Relaxed structures from a DFT study of these cases, among others:
- the reaction Al* + 3 F* → Al vacancy + AlF3(g) at a top Al atom (originally bonded to 5 F) on α-AlF3(11-20)
- the reaction Al* + 3 F* + CH4(g) → Al vacancy + AlF2(CH3)(g) + HF(g) at a top Al atom (originally bonded to 5 F) on α-AlF3(11-20)
- the vacancy left by removing a top Al atom (originally bonded to 5 F) and 3 F on α-AlF3(11-20)
- the reaction Al(CH3)* + 2 F* → Al vacancy + AlF2(CH3)(g) at a top Al atom (originally bonded to 5 F) on α-AlF3(11-20)
- the reaction Al* + F* + Al(CH3)3(g) → Al(CH3)* + AlF(CH3)2(g) at a top Al atom (originally bonded to 5 F) on α-AlF3(11-20)
- the etch reaction AlF3(s) + CH4(g) → AlF2(CH3)(g) + HF(g) of bulk AlF3 (R-3c)
- gaseous AlF2(CH3)
- the reaction Al* + 3 F* + Al(CH3)3(g) → Al vacancy + AlF2(CH3)(g) + AlF(CH3)2(g) at a top Al atom (originally bonded to 5 F) on α-AlF3(11-20)

They can include metastable forms and reference structures, such as a clean host or a free molecule. Learned potentials proposed many of the starting structures, and made any amorphous part.

A slab (31 Al and 93 F atoms), relaxed in r2SCAN+rVV10 with the first 20 atoms held:
124
Lattice="11.8504 0 0 4.3882 11.694 0 0 0 30" pbc="T T F"
F 0.965 1.328 6.005
F 8.915 1.521 6.021
F 5.028 4.251 6.005
F 12.96 4.435 6.013
F 9.062 7.156 6.022
F 5.164 7.356 6.008
F 13.143 10.1 6.006
F 9.213 10.267 6
F 6.961 2.878 6.901
F 11.018 5.801 6.902
F 15.077 8.724 6.902
F 7.287 11.648 6.902
Al 1.901 1.391 7.354
Al 7.961 1.445 7.357
Al 5.964 4.315 7.354
Al 12.016 4.366 7.356
Al 10.017 7.234 7.358
Al 4.225 7.288 7.354
Al 8.283 10.21 7.353
Al 14.081 10.161 7.354
F 12.887 2.879 7.971
F 5.094 5.802 7.973
F 9.154 8.725 7.974
F 13.207 11.647 7.972
F 6.495 0.777 8.139
F 3.364 2.057 8.139
F 7.428 4.99 8.134
F 2.756 6.608 8.108
F 11.488 7.917 8.109
F 6.819 9.535 8.132
F 10.56 3.692 8.162
F 15.535 10.835 8.162
F 12.602 5.264 8.744
F 13.493 9.262 8.742
F 1.309 0.507 8.764
F 8.546 2.326 8.771
F 5.376 3.421 8.754
F 9.441 6.343 8.765
F 4.808 8.182 8.759
F 8.873 11.106 8.752
F 3.068 4.333 9.209
F 7.124 7.263 9.219
F 11.18 10.194 9.208
F 10.853 1.416 9.259
Al 14.032 5.826 9.64
Al 12.064 8.7 9.639
Al 3.949 2.85 9.661
Al 9.964 2.899 9.698
Al 8.012 5.778 9.669
Al 6.234 8.747 9.667
Al 16.132 11.627 9.697
Al 10.298 11.677 9.66
F 4.929 1.416 10.122
F 8.975 4.333 10.144
F 13.048 7.263 10.116
F 5.272 10.193 10.14
F 3.597 6.433 10.541
F 10.648 8.095 10.541
F 7.303 0.581 10.614
F 2.556 2.253 10.613
F 11.37 3.498 10.62
F 6.601 5.133 10.568
F 7.644 9.394 10.568
F 14.729 11.028 10.625
F 4.572 3.682 11.15
F 13.404 4.985 11.1
F 8.603 6.65 11.149
F 5.642 7.876 11.147
F 12.695 9.541 11.1
F 9.674 10.844 11.149
F 0.537 0.793 11.18
F 9.324 2.04 11.183
F 10.926 5.777 11.47
F 3.321 8.751 11.474
F 2.925 0.009 11.655
F 6.935 2.825 11.655
Al 5.983 4.303 12.046
Al 10.054 7.249 12.033
Al 4.192 7.277 12.034
Al 8.263 10.224 12.046
Al 1.926 1.446 12.107
Al 7.933 1.388 12.109
Al 11.998 4.441 12.06
Al 14.097 10.085 12.065
F 12.922 2.968 12.549
F 5.046 5.769 12.489
F 9.199 8.757 12.489
F 13.172 11.558 12.549
F 7.4 4.882 12.948
F 2.682 6.796 12.872
F 11.564 7.728 12.869
F 6.846 9.645 12.949
F 10.622 3.828 13.023
F 15.467 10.698 13.036
F 6.52 0.791 13.076
F 3.337 2.045 13.077
F 12.488 5.525 13.392
F 13.606 8.997 13.395
F 1.333 0.633 13.618
F 8.526 2.2 13.622
F 5.398 3.503 13.586
F 9.471 6.471 13.572
F 4.777 8.054 13.572
F 8.847 11.025 13.585
F 7.125 7.264 13.691
Al 13.046 7.26 13.723
F 10.852 1.414 13.754
F 2.978 4.536 14.179
F 11.268 9.991 14.167
Al 3.852 3.162 14.335
Al 8 5.789 14.334
Al 6.247 8.736 14.334
Al 10.394 11.365 14.332
Al 9.988 2.908 14.381
Al 16.115 11.623 14.386
F 8.98 4.354 14.805
F 5.266 10.172 14.803
F 13.037 7.258 15.35
F 5.957 0.512 15.718
F 3.907 2.317 15.719
F 7.041 5.745 15.671
F 7.201 8.78 15.675
F 10.848 2.923 15.776
F 15.293 11.638 15.804

A slab (31 Al and 93 F atoms), relaxed in r2SCAN+rVV10 with the first 20 atoms held:
124
Lattice="11.8504 0 0 4.3882 11.694 0 0 0 30" pbc="T T F"
F 0.965 1.328 6.005
F 8.915 1.521 6.021
F 5.028 4.251 6.005
F 12.96 4.435 6.013
F 9.062 7.156 6.022
F 5.164 7.356 6.008
F 13.143 10.1 6.006
F 9.213 10.267 6
F 6.961 2.878 6.901
F 11.018 5.801 6.902
F 15.077 8.724 6.902
F 7.287 11.648 6.902
Al 1.901 1.391 7.354
Al 7.961 1.445 7.357
Al 5.964 4.315 7.354
Al 12.016 4.366 7.356
Al 10.017 7.234 7.358
Al 4.225 7.288 7.354
Al 8.283 10.21 7.353
Al 14.081 10.161 7.354
F 12.885 2.879 7.971
F 5.095 5.802 7.973
F 9.155 8.726 7.975
F 13.205 11.646 7.972
F 6.493 0.772 8.13
F 7.43 4.988 8.131
F 2.759 6.608 8.118
F 11.487 7.914 8.112
F 6.816 9.53 8.123
F 3.36 2.056 8.151
F 10.561 3.696 8.164
F 15.532 10.836 8.165
F 5.373 3.418 8.75
F 12.604 5.264 8.744
F 13.491 9.261 8.742
F 1.31 0.506 8.762
F 8.553 2.325 8.772
F 9.437 6.346 8.766
F 4.8 8.183 8.758
F 8.869 11.105 8.753
F 3.068 4.333 9.221
F 7.116 7.257 9.217
F 11.173 10.188 9.207
F 10.861 1.422 9.258
Al 14.031 5.823 9.649
Al 12.063 8.697 9.638
Al 3.953 2.852 9.673
Al 9.974 2.907 9.697
Al 8.007 5.774 9.67
Al 6.227 8.743 9.658
Al 16.135 11.631 9.698
Al 10.298 11.676 9.653
F 4.936 1.412 10.123
F 8.98 4.335 10.143
F 13.046 7.264 10.12
F 5.274 10.194 10.134
F 7.653 9.373 10.547
F 7.312 0.583 10.592
F 2.57 2.249 10.634
F 11.366 3.509 10.639
F 6.602 5.13 10.566
F 3.587 6.44 10.558
F 10.658 8.088 10.558
F 14.728 11.035 10.628
F 13.396 4.989 11.107
F 8.606 6.651 11.149
F 5.631 7.896 11.144
F 12.689 9.546 11.097
F 9.674 10.84 11.145
F 0.54 0.788 11.18
F 9.343 2.041 11.183
F 4.588 3.675 11.15
F 10.938 5.78 11.511
F 3.309 8.761 11.491
F 6.954 2.84 11.639
F 7.302 11.675 11.627
Al 10.048 7.24 12.045
Al 4.191 7.283 12.044
Al 8.252 10.205 12.015
Al 1.933 1.432 12.119
Al 7.943 1.402 12.078
Al 5.976 4.311 12.062
Al 12.021 4.432 12.09
Al 14.088 10.096 12.063
F 5.087 5.808 12.478
F 9.2 8.759 12.491
F 13.148 11.562 12.543
F 12.915 2.94 12.555
F 7.42 4.897 12.931
F 2.675 6.85 12.9
F 11.523 7.769 12.935
F 6.839 9.638 12.931
F 6.492 0.803 13.002
F 15.446 10.697 13.05
F 3.349 1.913 13.123
F 10.648 3.828 13.072
F 12.499 5.546 13.413
F 13.533 9.045 13.407
F 1.312 0.603 13.614
F 8.508 2.19 13.617
F 5.453 3.519 13.603
F 3.112 4.409 13.593
F 9.462 6.475 13.586
F 4.779 8.066 13.581
F 8.836 10.989 13.577
F 7.12 7.268 13.703
Al 13.035 7.275 13.74
F 10.844 1.414 13.778
Al 7.99 5.788 14.335
Al 6.253 8.744 14.333
Al 5.68 0.18 14.39
Al 9.965 2.895 14.4
Al 3.86 3.12 14.351
Al 16.098 11.614 14.4
F 8.961 4.348 14.802
F 5.266 10.169 14.812
F 4.957 1.56 15.012
F 11.057 10.945 15.277
F 13.025 7.301 15.367
F 7.245 8.831 15.646
F 7.042 5.75 15.681
F 15.27 11.6 15.813
F 10.706 2.844 15.859
F 3.214 3.079 15.858
